Relaxed structures: P-6m2 NbN(10-10) on Fm-3m Li2Se(110)

6 cells of NbN(10-10) on 2 of Li2Se(110), with [1-210] along [001]; the film is strained by +1.0% and −2.3% in the plane and +0.3% along its normal. The learned potential PET-MAD placed the film on the substrate, for up to three pairs of terminations. DFT then relaxed up to 6 Å on each side of the interface, with the rest of the substrate held and the rest of the film rigid, and the same atoms of each slab alone.

The interface (36 Li, 30 N, 30 Nb and 18 Se atoms), relaxed in r2SCAN+rVV10:
114
Lattice="0 5.9539 0 -8.4201 0 0 0 0 43.2" pbc="T T F"
Se -8.416 5.953 6.694
Se -4.207 5.953 6.694
Li -6.313 1.322 6.799
Li -2.103 1.322 6.799
Li -6.311 4.629 6.792
Li -2.101 4.629 6.792
Se -6.312 2.977 8.738
Se -2.102 2.977 8.738
Li -4.211 1.465 8.777
Li 0 1.465 8.777
Li -4.21 4.489 8.781
Li 0 4.489 8.781
Se -8.419 0 10.89
Se -4.209 0 10.89
Li -6.315 1.487 10.874
Li -2.105 1.487 10.874
Li -6.311 4.47 10.874
Li -2.101 4.47 10.874
Li -4.21 1.489 12.969
Li 0 1.489 12.969
Se -6.315 2.977 12.969
Se -2.105 2.977 12.969
Li -4.21 4.465 12.969
Li 0 4.465 12.969
Se -4.21 0 15.073
Se 0 0 15.073
Li -6.315 1.489 15.073
Li -2.105 1.489 15.073
Li -6.315 4.465 15.073
Li -2.105 4.465 15.073
Li -4.21 1.489 17.178
Li 0 1.489 17.178
Se -6.315 2.977 17.178
Se -2.105 2.977 17.178
Li -4.21 4.465 17.178
Li 0 4.465 17.178
Se -4.172 0.001 19.242
Se -8.378 0.001 19.28
Li -6.28 1.487 19.29
Li -2.056 1.485 19.285
Li -6.28 4.47 19.289
Li -2.056 4.472 19.285
Li -4.124 1.54 21.286
Li -4.124 4.421 21.287
Li -8.342 1.53 21.37
Se -6.232 2.98 21.442
Se -2.016 2.98 21.419
Li -8.342 4.428 21.37
Se -4.048 0.005 23.193
Se -8.289 0.002 23.361
Li -6.035 1.444 23.549
Li -2.08 1.443 23.529
Li -6.034 4.518 23.549
Li -2.081 4.519 23.529
N -5.39 1.534 25.61
N -2.502 1.534 25.591
N -5.39 4.432 25.611
N -2.502 4.432 25.591
N -8.148 1.555 25.809
N -8.148 4.412 25.811
Nb -3.941 0.006 26.12
Nb -6.749 0.006 26.288
Nb -1.126 0.006 26.25
Nb -3.94 2.983 26.274
Nb -1.124 2.983 26.341
Nb -6.754 2.984 26.357
N -5.337 0.006 27.985
N -2.53 0.006 27.971
N -5.322 2.983 28.038
N -2.543 2.983 28.033
N -8.141 0.006 28.052
N -8.145 2.983 28.107
Nb -6.734 1.486 28.893
Nb -3.932 1.486 28.854
Nb -1.131 1.486 28.887
Nb -6.734 4.48 28.893
Nb -3.932 4.481 28.854
Nb -1.131 4.481 28.887
N -8.142 1.495 30.595
N -5.335 1.495 30.595
N -2.529 1.495 30.595
N -8.142 4.472 30.595
N -5.335 4.472 30.595
N -2.529 4.472 30.595
Nb -6.739 0.006 31.447
Nb -3.932 0.006 31.447
Nb -1.125 0.006 31.447
Nb -6.739 2.983 31.447
Nb -3.932 2.983 31.447
Nb -1.125 2.983 31.447
N -8.144 0.006 33.158
N -5.338 0.006 33.158
N -2.531 0.006 33.158
N -8.144 2.983 33.158
N -5.338 2.983 33.158
N -2.531 2.983 33.158
Nb -6.74 1.494 34.017
Nb -3.933 1.494 34.017
Nb -1.126 1.494 34.017
Nb -6.74 4.471 34.017
Nb -3.933 4.471 34.017
Nb -1.126 4.471 34.017
N -8.145 1.493 35.711
N -5.338 1.493 35.711
N -2.531 1.493 35.711
N -8.145 4.47 35.711
N -5.338 4.47 35.711
N -2.531 4.47 35.711
Nb -6.739 0.005 36.555
Nb -3.932 0.005 36.555
Nb -1.126 0.005 36.555
Nb -6.739 2.982 36.555
Nb -3.932 2.982 36.555
Nb -1.126 2.982 36.555

The strained slab of P-6m2 NbN(10-10) alone (30 N and 30 Nb atoms), relaxed in r2SCAN+rVV10:
60
Lattice="0 5.9539 0 -8.4201 0 0 0 0 24" pbc="T T F"
N -8.041 1.499 6.558
N -5.234 1.499 6.558
N -2.428 1.499 6.558
N -8.041 4.476 6.558
N -5.234 4.476 6.558
N -2.428 4.476 6.558
Nb -6.638 0.011 7.168
Nb -3.831 0.011 7.168
Nb -1.024 0.011 7.168
Nb -6.638 2.988 7.168
Nb -3.831 2.988 7.168
Nb -1.024 2.988 7.168
N -8.041 0.011 8.928
N -5.234 0.011 8.928
N -2.427 0.011 8.928
N -8.041 2.988 8.928
N -5.234 2.988 8.928
N -2.427 2.988 8.928
Nb -6.637 1.5 9.777
Nb -3.831 1.5 9.777
Nb -1.024 1.5 9.777
Nb -6.637 4.477 9.777
Nb -3.831 4.477 9.777
Nb -1.024 4.477 9.777
N -8.04 1.502 11.497
N -5.234 1.502 11.497
N -2.427 1.502 11.497
N -8.04 4.479 11.497
N -5.234 4.479 11.497
N -2.427 4.479 11.497
Nb -6.637 0.013 12.349
Nb -3.831 0.013 12.349
Nb -1.024 0.013 12.349
Nb -6.637 2.99 12.349
Nb -3.831 2.99 12.349
Nb -1.024 2.99 12.349
N -8.043 0.013 14.06
N -5.236 0.013 14.06
N -2.429 0.013 14.06
N -8.043 2.99 14.06
N -5.236 2.99 14.06
N -2.429 2.99 14.06
Nb -6.638 1.501 14.919
Nb -3.832 1.501 14.919
Nb -1.025 1.501 14.919
Nb -6.638 4.478 14.919
Nb -3.832 4.478 14.919
Nb -1.025 4.478 14.919
N -8.043 1.5 16.613
N -5.236 1.5 16.613
N -2.43 1.5 16.613
N -8.043 4.477 16.613
N -5.236 4.477 16.613
N -2.43 4.477 16.613
Nb -6.638 0.012 17.457
Nb -3.831 0.012 17.457
Nb -1.024 0.012 17.457
Nb -6.638 2.989 17.457
Nb -3.831 2.989 17.457
Nb -1.024 2.989 17.457
